Relaxed structures: P63/mmc Hf2S(0001) on P63/mmc CuAlO2(10-10)

7 cells of Hf2S(0001) on 2 of CuAlO2(10-10), with [1-100] along [1-210]; the film is strained by −2.8% and −4.1% in the plane and +2.1% along its normal. The learned potential PET-MAD placed the film on the substrate, for up to three pairs of terminations. DFT then relaxed up to 6 Å on each side of the interface, with the rest of the substrate held and the rest of the film rigid, and the same atoms of each slab alone.

The strained slab of P63/mmc Hf2S(0001) alone (28 Hf and 14 S atoms), relaxed in r2SCAN+rVV10:
42
Lattice="-5.667 0 0 -2.8335 -11.297 0 0 0 23.04" pbc="T T F"
Hf -4.501 -10.054 6.513
Hf -7.334 -8.44 6.513
Hf -4.501 -6.826 6.513
Hf -1.667 -5.212 6.513
Hf -4.501 -3.598 6.513
Hf -1.667 -1.985 6.513
Hf -4.501 -0.371 6.513
Hf -6.372 -10.054 8.868
Hf -3.539 -8.44 8.868
Hf -6.372 -6.826 8.868
Hf -3.539 -5.212 8.868
Hf -6.372 -3.598 8.868
Hf -3.539 -1.984 8.868
Hf -0.705 -0.371 8.868
S -2.586 -10.054 10.676
S -5.419 -8.44 10.676
S -2.586 -6.826 10.676
S -5.419 -5.212 10.676
S -2.586 -3.598 10.676
S -5.419 -1.984 10.676
S -2.586 -0.371 10.676
Hf -6.374 -10.054 12.485
Hf -3.541 -8.44 12.485
Hf -6.374 -6.826 12.485
Hf -3.541 -5.212 12.485
Hf -6.374 -3.598 12.485
Hf -3.541 -1.984 12.485
Hf -0.707 -0.371 12.485
Hf -4.505 -10.055 14.914
Hf -7.339 -8.441 14.914
Hf -4.505 -6.827 14.914
Hf -1.672 -5.213 14.914
Hf -4.505 -3.599 14.914
Hf -1.672 -1.986 14.914
Hf -4.505 -0.372 14.914
S -2.632 -10.059 16.513
S -5.466 -8.445 16.513
S -2.632 -6.831 16.513
S -5.466 -5.217 16.513
S -2.632 -3.603 16.513
S -5.466 -1.989 16.513
S -2.632 -0.376 16.513
